Relaxed structures from a DFT study of the hcp Ti(0001) / hcp Ru(0001) junction

They can include metastable forms and reference structures, such as a clean host or a free molecule. Learned potentials proposed many of the starting structures, and made any amorphous part.

One of the parted halves (Ru80), relaxed in r2SCAN with the first 32 atoms held:
80
Lattice="10.7009 0 0 -5.3505 9.2673 0 0 0 34" pbc="T T F"
Ru -0.574 1.629 24.377
Ru 2.101 1.629 24.377
Ru 4.777 1.629 24.377
Ru 7.452 1.629 24.377
Ru -1.911 3.945 24.377
Ru 0.764 3.945 24.377
Ru 3.439 3.945 24.377
Ru 6.114 3.945 24.377
Ru -3.249 6.262 24.377
Ru -0.574 6.262 24.377
Ru 2.101 6.262 24.377
Ru 4.777 6.262 24.377
Ru -4.587 8.579 24.377
Ru -1.911 8.579 24.377
Ru 0.764 8.579 24.377
Ru 3.439 8.579 24.377
Ru 0.764 0.856 26.521
Ru 3.439 0.856 26.521
Ru 6.114 0.856 26.521
Ru 8.789 0.856 26.521
Ru -0.574 3.173 26.521
Ru 2.101 3.173 26.521
Ru 4.777 3.173 26.521
Ru 7.452 3.173 26.521
Ru -1.911 5.49 26.521
Ru 0.764 5.49 26.521
Ru 3.439 5.49 26.521
Ru 6.114 5.49 26.521
Ru -3.249 7.807 26.521
Ru -0.574 7.807 26.521
Ru 2.101 7.807 26.521
Ru 4.777 7.807 26.521
Ru 0.763 0.855 18.005
Ru 3.439 0.855 18.006
Ru 6.115 0.855 18.006
Ru 8.789 0.856 18.006
Ru -0.573 3.172 18.006
Ru 2.102 3.172 18.005
Ru 4.776 3.172 18.006
Ru 7.451 3.172 18.006
Ru -1.911 5.489 18.005
Ru 0.764 5.489 18.006
Ru 3.439 5.489 18.005
Ru 6.114 5.489 18.006
Ru -3.249 7.806 18.006
Ru -0.574 7.806 18.006
Ru 2.101 7.805 18.005
Ru 4.777 7.806 18.006
Ru -0.574 1.628 20.075
Ru 2.101 1.629 20.075
Ru 4.777 1.628 20.074
Ru 7.452 1.629 20.075
Ru -1.911 3.945 20.075
Ru 0.764 3.945 20.075
Ru 3.439 3.946 20.075
Ru 6.114 3.945 20.075
Ru -3.249 6.262 20.075
Ru -0.574 6.262 20.075
Ru 2.102 6.262 20.075
Ru 4.777 6.262 20.075
Ru -4.587 8.579 20.075
Ru -1.911 8.579 20.075
Ru 0.764 8.579 20.076
Ru 3.439 8.579 20.074
Ru 0.763 0.855 22.234
Ru 3.438 0.855 22.234
Ru 6.114 0.855 22.234
Ru 8.789 0.855 22.234
Ru -0.574 3.172 22.234
Ru 2.101 3.172 22.234
Ru 4.776 3.172 22.234
Ru 7.451 3.172 22.234
Ru -1.912 5.489 22.234
Ru 0.763 5.489 22.234
Ru 3.438 5.489 22.234
Ru 6.114 5.489 22.234
Ru -3.25 7.805 22.234
Ru -0.574 7.806 22.234
Ru 2.101 7.805 22.234
Ru 4.776 7.806 22.234
